Relaxed point defects in YKTe4Cd2 (P-3m1)

Each is one defect in a periodic cell, named by the atoms that it adds and removes. Nearby atoms may have rearranged, and its site needn't be the most stable one. Unless it was free, the lattice is the bulk crystal's, which may come from another functional.

Te in place of one Y atom (Cd14K7Te29Y6, charge -3), relaxed in r2SCAN+rVV10:
56
Lattice="-9.0521 -7.8393 0 -11.3151 3.9197 0 0 0 -15.7797" pbc="T T T"
Y -6.835 -3.984 -15.723
Y -15.899 -3.878 -15.734
Y -8.947 0.107 -15.654
Y -13.58 0.253 -15.74
Y -11.261 -3.637 -15.489
Te -6.581 -1.244 -14.213
Te -13.55 -5.176 -14.102
Te -9.097 -5.194 -14.13
Te -15.788 -1.255 -14.097
Te -2.163 -1.149 -14.101
Te -9.086 2.702 -14.142
Te -11.339 -1.017 -14.002
Cd -6.752 -1.351 -11.455
Cd -9.044 -5.251 -11.386
Cd -2.294 -1.411 -11.391
Cd -8.984 2.536 -11.412
Cd -13.546 -5.339 -11.34
Cd -15.845 -1.359 -11.322
Cd -11.281 -1.325 -11.229
Te -11.272 -6.607 -10.19
Te -18.097 -2.672 -10.202
Te -13.559 -2.695 -10.217
Te -4.54 -2.671 -10.169
Te -8.988 -2.634 -10.188
Te -6.762 1.224 -10.179
Te -11.28 1.313 -10.163
K -13.533 -0.139 -7.952
K -15.824 -4.01 -7.871
K -11.258 -4.019 -7.901
K -4.508 -0.086 -7.887
K -11.271 3.882 -7.857
K -6.748 -3.993 -7.842
K -9.027 -0.046 -7.835
Te -2.236 -1.517 -5.709
Te -13.507 -5.35 -5.612
Te -11.288 -1.465 -5.564
Te -15.743 -1.408 -5.567
Te -8.975 -5.299 -5.516
Te -6.765 -1.386 -5.5
Te -9.041 2.554 -5.515
Cd -11.123 -6.815 -4.421
Cd -4.467 -2.721 -4.393
Cd -11.302 1.149 -4.426
Cd -6.734 1.278 -4.409
Cd -13.527 -2.771 -4.322
Cd -17.991 -2.651 -4.332
Cd -9.03 -2.694 -4.335
Te -12.029 -5.381 -1.954
Te -1.394 0.075 -1.779
Te -11.216 1.155 -1.669
Te -18.039 -2.576 -1.601
Te -4.643 -2.553 -1.627
Te -6.787 1.339 -1.616
Te -9.021 -2.529 -1.548
Te -13.674 -2.369 -1.541
Y -4.149 0.174 -0.221

Te in place of one Y atom (Cd14K7Te29Y6, charge -5), relaxed in r2SCAN+rVV10:
56
Lattice="-9.0521 -7.8393 0 -11.3151 3.9197 0 0 0 -15.7797" pbc="T T T"
Y -11.286 -4.029 -15.694
Y -6.683 -3.976 -15.71
Y -15.881 -3.916 -15.685
Y -9.138 -0.072 -15.685
Y -13.551 0.056 -15.688
Y -4.58 0.068 -15.661
Te -8.976 -5.342 -14.207
Te -2.231 -1.207 -14.186
Te -9.137 2.594 -14.183
Te -6.823 -1.344 -14.051
Te -13.591 -5.191 -13.975
Te -11.38 -1.376 -14.002
Te -15.787 -1.331 -13.981
Cd -9.044 -5.236 -11.482
Cd -2.27 -1.3 -11.461
Cd -9.046 2.596 -11.461
Cd -11.277 -1.288 -11.258
Cd -6.792 -1.318 -11.292
Cd -13.581 -5.269 -11.227
Cd -15.88 -1.29 -11.232
Te -11.268 -6.543 -10.166
Te -9.035 -2.664 -10.16
Te -18.136 -2.645 -10.168
Te -13.574 -2.605 -10.154
Te -11.322 1.345 -10.175
Te -4.499 -2.568 -10.149
Te -6.834 1.291 -10.141
K -15.769 -3.908 -7.863
K -6.674 -3.885 -7.862
K -11.383 -3.849 -7.857
K -13.594 -0.06 -7.852
K -9.093 -0.119 -7.852
K -4.59 0.083 -7.843
K -11.311 3.911 -7.797
Te -9.045 -5.035 -5.831
Te -2.41 -1.374 -5.764
Te -8.898 2.507 -5.785
Te -13.486 -5.21 -5.497
Te -15.875 -1.39 -5.513
Te -6.793 -1.301 -5.462
Te -11.372 -1.204 -5.484
Cd -11.069 -6.632 -4.367
Cd -18.331 -2.736 -4.406
Cd -4.532 -2.694 -4.386
Cd -9.139 -2.571 -4.378
Cd -6.7 1.356 -4.356
Cd -13.567 -2.601 -4.273
Cd -11.309 1.666 -4.325
Te -9.035 -7.722 -2.762
Te -12.101 -6.158 -1.694
Te -17.329 -2.206 -1.721
Te -11.318 0.515 -1.696
Te -8.959 -2.788 -1.582
Te -4.445 -2.445 -1.587
Te -7.003 1.3 -1.573
Te -13.536 -2.616 -1.475

Te in place of one Y atom (Cd14K7Te29Y6, charge -2, atomic moments summing to 0.6 μB), loosely relaxed in r2SCAN+rVV10:
56
Lattice="-9.0521 -7.8393 0 -11.3151 3.9197 0 0 0 -15.7797" pbc="T T T"
Y -15.951 -3.915 -15.692
Y -6.847 -3.871 -15.718
Y -13.602 0.155 -15.71
Y -8.952 0.111 -15.646
Y -11.302 -3.661 -15.542
Te -9.103 -5.182 -14.194
Te -6.606 -1.208 -14.169
Te -9.184 2.712 -14.162
Te -13.581 -5.146 -14.081
Te -15.857 -1.264 -14.109
Te -2.195 -1.24 -14.083
Te -11.333 -1.074 -14.011
Cd -9.033 -5.254 -11.441
Cd -6.746 -1.352 -11.395
Cd -2.272 -1.409 -11.353
Cd -8.987 2.542 -11.427
Cd -13.537 -5.323 -11.308
Cd -15.85 -1.359 -11.324
Cd -11.282 -1.329 -11.224
Te -11.254 -6.598 -10.219
Te -18.107 -2.669 -10.232
Te -13.568 -2.675 -10.218
Te -8.991 -2.652 -10.213
Te -4.527 -2.674 -10.173
Te -6.765 1.244 -10.193
Te -11.268 1.304 -10.163
K -15.835 -3.994 -7.876
K -11.263 -4.01 -7.919
K -6.741 -3.983 -7.868
K -13.541 -0.107 -7.922
K -4.496 -0.065 -7.902
K -11.264 3.884 -7.861
K -9.022 -0.051 -7.847
Te -13.51 -5.326 -5.613
Te -11.301 -1.452 -5.573
Te -2.236 -1.459 -5.638
Te -8.957 -5.262 -5.542
Te -15.764 -1.393 -5.543
Te -6.761 -1.36 -5.507
Te -9.032 2.556 -5.495
Cd -11.291 1.152 -4.452
Cd -11.081 -6.748 -4.442
Cd -18.012 -2.652 -4.352
Cd -9.025 -2.659 -4.372
Cd -4.49 -2.702 -4.418
Cd -6.717 1.29 -4.398
Cd -13.536 -2.76 -4.35
Te -11.973 -5.612 -1.933
Te -0.979 0.063 -1.754
Te -11.241 1.089 -1.685
Te -18.142 -2.553 -1.6
Te -13.74 -2.455 -1.559
Te -9.064 -2.509 -1.577
Te -4.544 -2.504 -1.636
Te -6.768 1.335 -1.595
Y -4.189 0.15 -0.068

Te in place of one Y atom (Cd14K7Te29Y6, charge -4, atomic moments summing to 0.6 μB), relaxed in r2SCAN+rVV10:
56
Lattice="-9.0521 -7.8393 0 -11.3151 3.9197 0 0 0 -15.7797" pbc="T T T"
Y -15.934 -4.003 -15.653
Y -11.348 -3.968 -15.718
Y -6.788 -3.977 -15.675
Y -9.153 -0.075 -15.694
Y -13.611 0.044 -15.68
Y -4.591 0.024 -15.677
Te -9.07 -5.351 -14.237
Te -2.244 -1.223 -14.207
Te -9.216 2.585 -14.195
Te -6.847 -1.349 -14.05
Te -13.617 -5.215 -13.997
Te -15.851 -1.364 -14.015
Te -11.408 -1.354 -14.015
Cd -9.044 -5.243 -11.504
Cd -2.27 -1.305 -11.477
Cd -9.024 2.587 -11.465
Cd -15.883 -1.295 -11.254
Cd -11.282 -1.283 -11.258
Cd -6.784 -1.32 -11.275
Cd -13.571 -5.254 -11.234
Te -11.269 -6.545 -10.191
Te -9.039 -2.671 -10.185
Te -18.136 -2.647 -10.198
Te -13.578 -2.59 -10.165
Te -4.486 -2.579 -10.158
Te -11.317 1.35 -10.196
Te -6.814 1.294 -10.146
K -15.758 -3.904 -7.865
K -11.369 -3.855 -7.868
K -6.694 -3.899 -7.889
K -9.084 -0.108 -7.877
K -13.557 0.009 -7.829
K -4.516 0.061 -7.821
K -11.308 3.915 -7.829
Te -9.035 -5.062 -5.786
Te -8.898 2.517 -5.757
Te -2.294 -1.31 -5.576
Te -13.453 -5.212 -5.494
Te -15.833 -1.345 -5.542
Te -6.762 -1.292 -5.49
Te -11.345 -1.207 -5.49
Cd -18.257 -2.708 -4.527
Cd -4.512 -2.668 -4.38
Cd -9.105 -2.545 -4.402
Cd -6.657 1.361 -4.373
Cd -13.54 -2.607 -4.306
Cd -10.954 -6.59 -4.24
Cd -11.206 1.678 -4.243
Te -20.133 -3.729 -2.524
Te -17.436 -2.269 -1.762
Te -12.097 -6.17 -1.706
Te -11.376 0.509 -1.706
Te -9.003 -2.782 -1.605
Te -4.53 -2.519 -1.58
Te -7.015 1.263 -1.59
Te -13.681 -2.612 -1.5

K in place of one Te atom (Cd14K8Te27Y7, charge +1), relaxed in r2SCAN+rVV10:
56
Lattice="-9.0521 -7.8393 0 -11.3151 3.9197 0 0 0 -15.7797" pbc="T T T"
Y -0.013 -0.008 -15.766
Y -6.792 -3.976 -15.729
Y -15.778 -3.914 -15.735
Y -11.261 -3.938 -15.692
Y -13.631 0.011 -15.697
Y -4.524 0.04 -15.701
Te -9.037 2.495 -14.18
Te -11.276 -1.258 -14.06
Te -6.849 -1.289 -14.058
Te -2.267 -1.294 -14.087
Te -9.02 -5.274 -14.05
Te -13.539 -5.205 -14.044
Te -15.863 -1.334 -14.02
Cd -9.127 0.398 -12.162
Cd -8.305 -4.876 -11.255
Cd -11.841 -1.307 -11.272
Cd -2.124 -1.073 -11.308
Cd -16.731 -0.947 -11.279
Cd -13.394 -5.145 -11.218
K -18.086 -3.991 -11.238
Cd -6.59 -1.204 -11.214
Te -9.196 -2.3 -10.366
Te -10.884 -6.288 -10.304
Te -14.086 -2.525 -10.251
Te -11.23 1.35 -10.279
Te -6.753 1.45 -10.27
Te -4.361 -2.467 -10.16
K -11.388 -3.782 -7.943
K -6.806 -3.757 -7.924
K -4.428 0.169 -7.919
K -13.553 0.009 -7.838
K -9.002 0.098 -7.83
K -15.787 -3.95 -7.658
K -0.108 -0.039 -7.747
Te -9.036 -5.173 -5.573
Te -13.514 -5.173 -5.455
Te -15.856 -1.251 -5.493
Te -11.312 -1.276 -5.52
Te -2.312 -1.284 -5.471
Te -6.766 -1.242 -5.528
Te -9.074 2.658 -5.48
Cd -11.246 -6.499 -4.39
Cd -18.119 -2.551 -4.4
Cd -9.029 -2.556 -4.448
Cd -13.58 -2.541 -4.373
Cd -11.348 1.329 -4.419
Cd -6.758 1.372 -4.43
Cd -4.569 -2.574 -4.347
Te -11.311 -6.514 -1.587
Te -18.075 -2.653 -1.594
Te -9.038 -2.669 -1.636
Te -13.526 -2.593 -1.562
Te -11.382 1.295 -1.623
Te -6.739 1.327 -1.627
Te -4.551 -2.578 -1.549
Y -9.048 -0.018 -0.146

K in place of one Te atom (Cd14K8Te27Y7, charge +3), relaxed in r2SCAN+rVV10:
56
Lattice="-9.0521 -7.8393 0 -11.3151 3.9197 0 0 0 -15.7797" pbc="T T T"
Y -9.093 -0.021 -15.774
Y -4.551 -0.024 -15.756
Te -9.048 -5.255 -14.166
Te -13.555 -5.25 -14.091
Te -15.902 -1.351 -14.142
Te -2.298 -1.363 -14.093
Te -6.838 -1.301 -14.087
Te -9.078 2.642 -14.145
Te -11.341 -1.331 -14.019
K -18.179 -2.628 -11.859
Cd -10.033 -4.608 -11.716
Cd -14.863 -0.812 -11.694
Cd -9.007 1.46 -11.695
Cd -13.604 -5.287 -11.327
Cd -6.666 -1.389 -11.328
Cd -2.238 -1.22 -11.337
Cd -11.317 -1.269 -11.2
Te -8.991 -2.587 -10.151
Te -11.271 -6.506 -10.134
Te -13.573 -2.683 -10.135
Te -4.451 -2.651 -10.133
Te -6.75 1.248 -10.135
Te -11.306 1.394 -10.146
K -15.767 -3.994 -7.695
K -11.257 -3.917 -7.739
K -6.767 -3.825 -7.694
K -13.557 -0.04 -7.746
K -9.065 0.034 -7.744
K -4.498 -0.011 -7.745
K -0.074 -0.031 -7.668
Te -13.532 -5.238 -5.463
Te -9.008 -5.234 -5.458
Te -15.861 -1.33 -5.48
Te -11.306 -1.308 -5.493
Te -6.796 -1.268 -5.463
Te -2.283 -1.338 -5.453
Te -9.049 2.645 -5.46
Cd -11.267 -6.554 -4.408
Cd -13.566 -2.605 -4.442
Cd -9.049 -2.6 -4.425
Cd -4.563 -2.629 -4.409
Cd -11.305 1.302 -4.427
Cd -6.77 1.353 -4.401
Cd -18.089 -2.608 -4.308
Te -11.369 -6.528 -1.612
Te -13.582 -2.615 -1.635
Te -9.091 -2.597 -1.624
Te -4.509 -2.619 -1.612
Te -11.336 1.271 -1.623
Te -6.815 1.256 -1.605
Te -18.117 -2.632 -1.512
Y -6.808 -3.838 -0.06
Y -0.111 -0.061 -0.054
Y -15.775 -3.991 -0.04
Y -11.344 -3.911 -0.019
Y -13.577 -0.03 -0.004

K in place of one Te atom (Cd14K8Te27Y7, charge -1), relaxed in r2SCAN+rVV10:
56
Lattice="-9.0521 -7.8393 0 -11.3151 3.9197 0 0 0 -15.7797" pbc="T T T"
Y -11.281 -3.863 -15.709
Y -13.615 0.072 -15.739
Y -4.529 0.052 -15.714
Y -9.047 0.083 -15.443
Te -9.052 2.913 -14.226
Te -13.574 -5.175 -14.09
Te -9.031 -5.178 -14.096
Te -15.855 -1.266 -14.093
Te -2.218 -1.231 -14.119
Te -6.636 -1.387 -14.045
Te -11.494 -1.319 -14.04
Cd -9.157 0.364 -12.323
Cd -13.372 -5.173 -11.259
Cd -8.261 -5.037 -11.277
Cd -2.204 -1.181 -11.303
Cd -16.684 -1.095 -11.311
Cd -11.709 -1.329 -11.199
Cd -6.742 -1.219 -11.19
K -18.02 -4.224 -11.095
Te -10.897 -6.37 -10.336
Te -14.058 -2.545 -10.274
Te -9.189 -2.505 -10.251
Te -4.454 -2.548 -10.183
Te -11.325 1.336 -10.154
Te -6.598 1.388 -10.123
K -11.448 -3.844 -7.958
K -6.824 -3.78 -7.937
K -13.569 0.004 -7.876
K -9 0.064 -7.906
K -4.366 0.069 -7.896
K -0.095 -0.018 -7.754
K -15.757 -3.988 -7.684
Te -9.071 -5.128 -5.588
Te -15.847 -1.253 -5.585
Te -11.295 -1.278 -5.545
Te -2.257 -1.3 -5.463
Te -6.794 -1.242 -5.53
Te -9.068 2.629 -5.512
Te -13.552 -5.208 -5.443
Cd -18.128 -2.546 -4.498
Cd -11.252 -6.504 -4.398
Cd -4.562 -2.575 -4.411
Cd -13.576 -2.546 -4.412
Cd -9.042 -2.537 -4.34
Cd -11.314 1.296 -4.338
Cd -6.787 1.345 -4.331
Te -18.071 -2.538 -1.728
Te -11.348 -6.441 -1.618
Te -13.524 -2.524 -1.625
Te -4.53 -2.527 -1.629
Te -11.274 1.313 -1.558
Te -9.052 -2.461 -1.545
Te -6.826 1.314 -1.542
Y -9.034 -7.746 -0.066
Y -6.79 -3.905 -0.008
Y -15.82 -3.833 -0.031

K in place of one Y atom (Cd14K8Te28Y6, charge -2), relaxed in r2SCAN+rVV10:
56
Lattice="-9.0521 -7.8393 0 -11.3151 3.9197 0 0 0 -15.7797" pbc="T T T"
Y -4.527 0.022 -15.776
Te -6.801 -1.314 -14.15
Te -13.528 -5.206 -14.129
Te -9.038 -4.989 -14.078
Te -15.852 -1.358 -14.125
Te -2.482 -1.406 -14.074
Te -11.369 -1.271 -14.126
Te -8.842 2.487 -14.077
Cd -6.789 -1.31 -11.367
Cd -13.571 -5.239 -11.349
Cd -9.049 -5.188 -11.343
Cd -15.846 -1.305 -11.343
Cd -11.303 -1.303 -11.347
Cd -2.295 -1.331 -11.338
Cd -9.008 2.594 -11.342
Te -11.297 -6.538 -10.226
Te -18.11 -2.614 -10.223
Te -13.572 -2.612 -10.226
Te -9.049 -2.574 -10.167
Te -4.558 -2.63 -10.167
Te -11.305 1.321 -10.229
Te -6.746 1.287 -10.169
K -9.05 -7.837 -7.895
K -15.863 -3.904 -7.915
K -11.319 -3.947 -7.913
K -6.812 -3.927 -7.872
K -13.549 0.014 -7.917
K -9.045 0.029 -7.877
K -4.499 -0.012 -7.873
Te -13.616 -5.203 -5.619
Te -9.058 -5.235 -5.561
Te -15.803 -1.285 -5.623
Te -11.314 -1.343 -5.622
Te -6.79 -1.301 -5.563
Te -2.252 -1.3 -5.565
Te -9.066 2.622 -5.567
Cd -18.067 -2.584 -4.456
Cd -11.352 -6.509 -4.446
Cd -13.574 -2.607 -4.422
Cd -9.06 -2.611 -4.442
Cd -4.517 -2.61 -4.448
Cd -11.313 1.271 -4.448
Cd -6.791 1.325 -4.44
Te -11.536 -6.395 -1.713
Te -9.004 -2.642 -1.663
Te -4.521 -2.554 -1.667
Te -17.889 -2.507 -1.72
Te -11.335 1.069 -1.713
Te -6.845 1.297 -1.661
Te -13.571 -2.601 -1.64
K -9.055 -7.837 -0.013
Y -15.847 -3.934 -0.016
Y -11.288 -3.915 -0.01
Y -6.773 -3.942 -0.006
Y -13.601 0.027 -0.007
Y -9.083 0.002 -0.001

K in place of one Y atom (Cd14K8Te28Y6, charge -1, atomic moments summing to 0.6 μB), relaxed in r2SCAN+rVV10:
56
Lattice="-9.0521 -7.8393 0 -11.3151 3.9197 0 0 0 -15.7797" pbc="T T T"
Y -15.832 -3.927 -15.778
Te -13.55 -5.231 -14.121
Te -9.059 -5.001 -14.08
Te -2.496 -1.406 -14.072
Te -15.848 -1.342 -14.117
Te -11.361 -1.274 -14.122
Te -6.783 -1.338 -14.135
Te -8.835 2.474 -14.074
Cd -13.57 -5.237 -11.329
Cd -9.052 -5.191 -11.333
Cd -15.847 -1.304 -11.327
Cd -11.306 -1.304 -11.331
Cd -6.786 -1.31 -11.34
Cd -2.302 -1.332 -11.327
Cd -9.007 2.595 -11.329
Te -11.298 -6.539 -10.236
Te -18.112 -2.614 -10.236
Te -13.573 -2.611 -10.232
Te -9.05 -2.576 -10.179
Te -4.555 -2.63 -10.168
Te -11.308 1.325 -10.247
Te -6.747 1.289 -10.175
K -9.05 -7.837 -7.896
K -15.864 -3.903 -7.916
K -11.316 -3.947 -7.912
K -6.816 -3.929 -7.873
K -13.545 0.015 -7.917
K -9.048 0.03 -7.881
K -4.498 -0.011 -7.874
Te -13.616 -5.204 -5.613
Te -15.808 -1.284 -5.62
Te -11.313 -1.341 -5.614
Te -6.791 -1.3 -5.557
Te -2.252 -1.301 -5.555
Te -9.067 2.622 -5.558
Te -9.056 -5.239 -5.545
Cd -11.355 -6.51 -4.461
Cd -18.062 -2.584 -4.465
Cd -9.056 -2.61 -4.458
Cd -4.517 -2.609 -4.462
Cd -11.312 1.274 -4.461
Cd -6.793 1.326 -4.459
Cd -13.577 -2.604 -4.449
Te -11.54 -6.385 -1.717
Te -13.588 -2.576 -1.653
Te -9.01 -2.641 -1.667
Te -4.524 -2.57 -1.672
Te -17.871 -2.505 -1.719
Te -11.313 1.081 -1.714
Te -6.821 1.317 -1.668
K -9.054 -7.837 -0.012
Y -11.298 -3.907 -0.003
Y -6.78 -3.939 -0.005
Y -13.592 0.026 -0.005
Y -9.073 -0.007 -0.007
Y -4.539 0.013 -0.011

K in place of one Cd atom (Cd13K8Te28Y7, charge -1), relaxed in r2SCAN+rVV10:
56
Lattice="-9.0521 -7.8393 0 -11.3151 3.9197 0 0 0 -15.7797" pbc="T T T"
Y -15.831 -3.923 -15.734
Y -13.578 -0.001 -15.715
Y -9.051 0.014 -15.742
Y -4.536 -0.004 -15.744
Te -9.047 -5.232 -14.471
Te -13.529 -5.219 -14.134
Te -11.303 -1.351 -14.132
Te -6.804 -1.362 -14.14
Te -15.887 -1.302 -14.126
Te -2.237 -1.271 -14.138
Te -9.093 2.648 -14.134
K -9.025 -5.241 -11.405
Cd -13.542 -5.24 -11.301
Cd -15.842 -1.401 -11.297
Cd -11.228 -1.263 -11.306
Cd -6.824 -1.332 -11.309
Cd -2.341 -1.231 -11.312
Cd -9.048 2.648 -11.299
Te -4.552 -2.673 -10.287
Te -13.493 -2.601 -10.275
Te -6.781 1.3 -10.301
Te -11.366 1.381 -10.284
Te -11.523 -6.629 -9.953
Te -9.046 -2.38 -9.96
Te -17.88 -2.746 -9.94
K -13.581 0.006 -7.979
K -9.048 -7.836 -7.893
K -11.313 -3.919 -7.886
K -6.787 -3.913 -7.898
K -9.072 0.197 -7.859
K -15.649 -4.01 -7.844
K -4.683 -0.113 -7.848
Te -9.051 -5.228 -5.553
Te -15.817 -1.284 -5.59
Te -11.353 -1.294 -5.591
Te -2.26 -1.341 -5.591
Te -13.566 -5.248 -5.495
Te -6.823 -1.31 -5.501
Te -9.046 2.631 -5.505
Cd -11.293 -6.579 -4.491
Cd -18.071 -2.572 -4.492
Cd -9.109 -2.604 -4.486
Cd -13.587 -2.606 -4.443
Cd -4.524 -2.603 -4.449
Cd -11.317 1.302 -4.448
Cd -6.792 1.309 -4.403
Te -11.385 -6.569 -1.71
Te -18.029 -2.652 -1.709
Te -4.468 -2.591 -1.653
Te -9.049 -2.528 -1.705
Te -11.327 1.259 -1.653
Te -13.618 -2.574 -1.647
Te -6.787 1.316 -1.606
Y -11.312 -3.918 -0.117
Y -6.783 -3.924 -0.123
Y -0.002 -0.001 -0.126

Y in place of one Te atom (Cd14K7Te27Y8, charge +1), relaxed in r2SCAN+rVV10:
56
Lattice="-9.0521 -7.8393 0 -11.3151 3.9197 0 0 0 -15.7797" pbc="T T T"
Y -9.022 -0.079 -15.746
Y -13.548 -0.028 -15.728
Y -4.506 -0.001 -15.713
Te -9.055 -5.255 -14.19
Te -13.579 -5.215 -14.1
Te -15.818 -1.357 -14.09
Te -11.295 -1.372 -14.082
Te -6.762 -1.371 -14.1
Te -2.222 -1.333 -14.109
Te -9.033 2.542 -14.117
Y -18.111 -2.671 -12.747
Cd -9.685 -4.779 -11.503
Cd -13.632 -5.183 -11.251
Cd -2.173 -1.398 -11.299
Cd -6.646 -1.323 -11.287
Cd -11.41 -1.231 -11.257
Cd -16.295 -1.377 -10.807
Cd -8.973 2.945 -10.814
Te -11.292 -6.568 -10.24
Te -13.651 -2.565 -10.21
Te -9.037 -2.498 -10.202
Te -4.423 -2.553 -10.096
Te -6.728 1.244 -10.136
Te -11.28 1.297 -10.099
K -20.336 -3.908 -7.892
K -15.814 -3.938 -7.894
K -11.343 -3.904 -7.896
K -6.781 -3.909 -7.921
K -13.541 -0.008 -7.824
K -9.021 0.015 -7.812
K -4.49 0.012 -7.796
Te -9.042 -5.224 -5.564
Te -13.559 -5.231 -5.493
Te -15.853 -1.311 -5.549
Te -11.29 -1.322 -5.517
Te -6.775 -1.329 -5.505
Te -2.228 -1.297 -5.5
Te -9.03 2.625 -5.521
Cd -13.575 -2.599 -4.486
Cd -4.497 -2.619 -4.456
Cd -11.285 1.301 -4.464
Cd -11.28 -6.522 -4.42
Cd -18.109 -2.598 -4.442
Cd -9.035 -2.626 -4.43
Cd -6.773 1.299 -4.442
Te -13.604 -2.585 -1.666
Te -11.3 -6.545 -1.608
Te -9.05 -2.665 -1.623
Te -18.131 -2.616 -1.64
Te -4.421 -2.582 -1.641
Te -11.289 1.169 -1.647
Te -6.774 1.23 -1.629
Y -15.824 -3.982 -0.097
Y -11.41 -3.896 -0.058
Y -6.674 -3.875 -0.105
Y -11.32 3.758 -0.112

Y in place of one Te atom (Cd14K7Te27Y8, charge +3), relaxed in r2SCAN+rVV10:
56
Lattice="-9.0521 -7.8393 0 -11.3151 3.9197 0 0 0 -15.7797" pbc="T T T"
Y -11.401 -3.986 -15.756
Y -13.519 -0.049 -15.754
Y -4.565 -0.116 -15.701
Te -9.059 2.373 -14.219
Te -13.604 -5.319 -14.089
Te -6.835 -1.458 -14.064
Te -11.317 -1.408 -14.065
Te -2.252 -1.391 -14.102
Te -9.044 -5.332 -14.042
Te -15.86 -1.434 -14.023
Y -18.128 -2.874 -12.95
Cd -8.954 1.567 -11.515
Cd -13.296 -5.009 -11.312
Cd -11.607 -1.247 -11.265
Cd -2.229 -1.058 -11.329
Cd -6.773 -1.203 -11.238
Cd -8.33 -4.895 -10.991
Cd -16.469 -1.019 -11.033
Te -10.928 -6.294 -10.323
Te -13.948 -2.448 -10.262
Te -9.156 -2.363 -10.167
Te -11.338 1.406 -10.195
Te -6.569 1.468 -10.207
Te -4.466 -2.397 -10.138
K -11.406 -3.813 -7.87
K -9.103 -7.818 -7.766
K -6.809 -3.718 -7.786
K -13.598 0.046 -7.79
K -8.995 0.129 -7.782
K -4.415 0.13 -7.792
K -15.854 -3.885 -7.734
Te -13.576 -5.167 -5.46
Te -9.058 -5.18 -5.547
Te -15.886 -1.253 -5.497
Te -11.321 -1.254 -5.52
Te -6.779 -1.223 -5.458
Te -9.074 2.679 -5.472
Te -2.28 -1.271 -5.449
Cd -9.055 -2.556 -4.498
Cd -13.596 -2.528 -4.467
Cd -11.295 -6.473 -4.434
Cd -4.549 -2.569 -4.404
Cd -18.138 -2.546 -4.402
Cd -11.325 1.345 -4.442
Cd -6.798 1.4 -4.416
Te -9.102 -2.835 -1.674
Te -11.418 -6.576 -1.619
Te -18.1 -2.745 -1.586
Te -4.479 -2.703 -1.59
Te -13.553 -2.625 -1.638
Te -6.815 1.142 -1.614
Te -11.276 1.165 -1.627
Y -15.719 -4.073 -0.15
Y -0.149 -0.115 -0.171
Y -6.774 -3.974 -0.097
Y -9.051 -0.299 -0.077

Y in place of one Te atom (Cd14K7Te27Y8, charge +5), loosely relaxed in r2SCAN+rVV10:
56
Lattice="-9.0521 -7.8393 0 -11.3151 3.9197 0 0 0 -15.7797" pbc="T T T"
Y -4.539 -0.005 -15.721
Te -13.522 -5.246 -14.054
Te -9.197 -5.109 -14.112
Te -6.819 -1.276 -14.051
Te -2.296 -1.332 -14.06
Te -15.655 -1.244 -14.105
Te -9.061 2.42 -14.141
Te -11.322 -1.316 -14.036
Y -18.1 -2.626 -13.694
Cd -9.05 1.675 -11.472
Cd -9.835 -4.726 -11.446
Cd -15.021 -0.883 -11.441
Cd -13.597 -5.262 -11.269
Cd -6.721 -1.345 -11.264
Cd -2.27 -1.229 -11.283
Cd -11.326 -1.28 -11.192
Te -11.328 -6.535 -10.075
Te -13.53 -2.694 -10.071
Te -4.497 -2.586 -10.088
Te -9.01 -2.52 -10.081
Te -6.738 1.28 -10.096
Te -11.385 1.355 -10.103
K -15.826 -3.945 -7.7
K -11.235 -3.94 -7.684
K -6.789 -3.898 -7.71
K -13.627 -0.053 -7.697
K -4.526 0.001 -7.713
K -0.03 -0.011 -7.683
K -9.078 0.089 -7.697
Te -13.565 -5.231 -5.47
Te -11.322 -1.303 -5.489
Te -6.802 -1.294 -5.479
Te -2.287 -1.321 -5.469
Te -8.996 -5.27 -5.356
Te -15.917 -1.34 -5.365
Te -9.046 2.686 -5.354
Cd -13.574 -2.612 -4.498
Cd -9.062 -2.596 -4.501
Cd -11.328 1.309 -4.494
Cd -11.315 -6.552 -4.447
Cd -4.557 -2.606 -4.445
Cd -6.771 1.316 -4.449
Cd -18.107 -2.607 -4.172
Te -9.109 -2.716 -1.678
Te -13.631 -2.498 -1.675
Te -11.198 1.304 -1.672
Te -11.447 -6.447 -1.636
Te -4.379 -2.558 -1.635
Te -6.814 1.159 -1.638
Te -18.099 -2.608 -1.128
Y -15.588 -4.147 -0.15
Y -6.711 -3.591 -0.16
Y -0.321 -0.097 -0.16
Y -11.456 -3.818 -0.069
Y -9.075 -0.191 -0.062
Y -13.415 0.075 -0.056

Y in place of one Te atom (Cd14K7Te27Y8, charge -1), relaxed in r2SCAN+rVV10:
56
Lattice="-9.0521 -7.8393 0 -11.3151 3.9197 0 0 0 -15.7797" pbc="T T T"
Y -11.346 -3.956 -15.769
Y -9.073 -0.045 -15.767
Y -13.588 -0.02 -15.736
Y -4.545 -0.014 -15.703
Te -13.613 -5.227 -14.098
Te -9.115 -5.224 -14.146
Te -6.82 -1.363 -14.103
Te -15.859 -1.328 -14.11
Te -11.331 -1.34 -14.112
Te -2.263 -1.322 -14.099
Te -9.059 2.526 -14.149
Y -18.169 -2.684 -12.773
Cd -6.772 -1.381 -11.252
Cd -11.401 -1.261 -11.283
Cd -2.208 -1.248 -11.252
Cd -13.563 -5.225 -11.238
Cd -8.624 -5.173 -10.904
Cd -16.282 -1.48 -10.864
Cd -8.882 2.943 -10.826
Te -11.234 -6.461 -10.23
Te -13.632 -2.591 -10.205
Te -4.457 -2.604 -10.193
Te -11.296 1.316 -10.181
Te -9.123 -2.468 -10.116
Te -6.687 1.204 -10.122
K -20.329 -3.891 -7.989
K -6.791 -3.86 -7.957
K -15.84 -3.937 -7.946
K -11.358 -3.896 -7.917
K -13.548 0 -7.905
K -4.425 -0.005 -7.889
K -9.044 0.055 -7.85
Te -9.065 -5.228 -5.592
Te -15.853 -1.298 -5.576
Te -13.588 -5.216 -5.538
Te -11.316 -1.308 -5.532
Te -6.772 -1.309 -5.536
Te -2.239 -1.308 -5.534
Te -9.059 2.629 -5.545
Cd -18.116 -2.587 -4.466
Cd -9.043 -2.616 -4.464
Cd -11.321 -6.528 -4.439
Cd -13.589 -2.599 -4.448
Cd -4.508 -2.606 -4.436
Cd -11.306 1.304 -4.425
Cd -6.79 1.314 -4.442
Te -18.123 -2.633 -1.68
Te -9.091 -2.634 -1.664
Te -11.367 -6.552 -1.645
Te -13.577 -2.611 -1.645
Te -4.505 -2.602 -1.63
Te -11.347 1.259 -1.631
Te -6.799 1.257 -1.642
Y -15.84 -3.949 -0.058
Y -6.799 -3.92 -0.07
Y -0.027 -0.023 -0.033
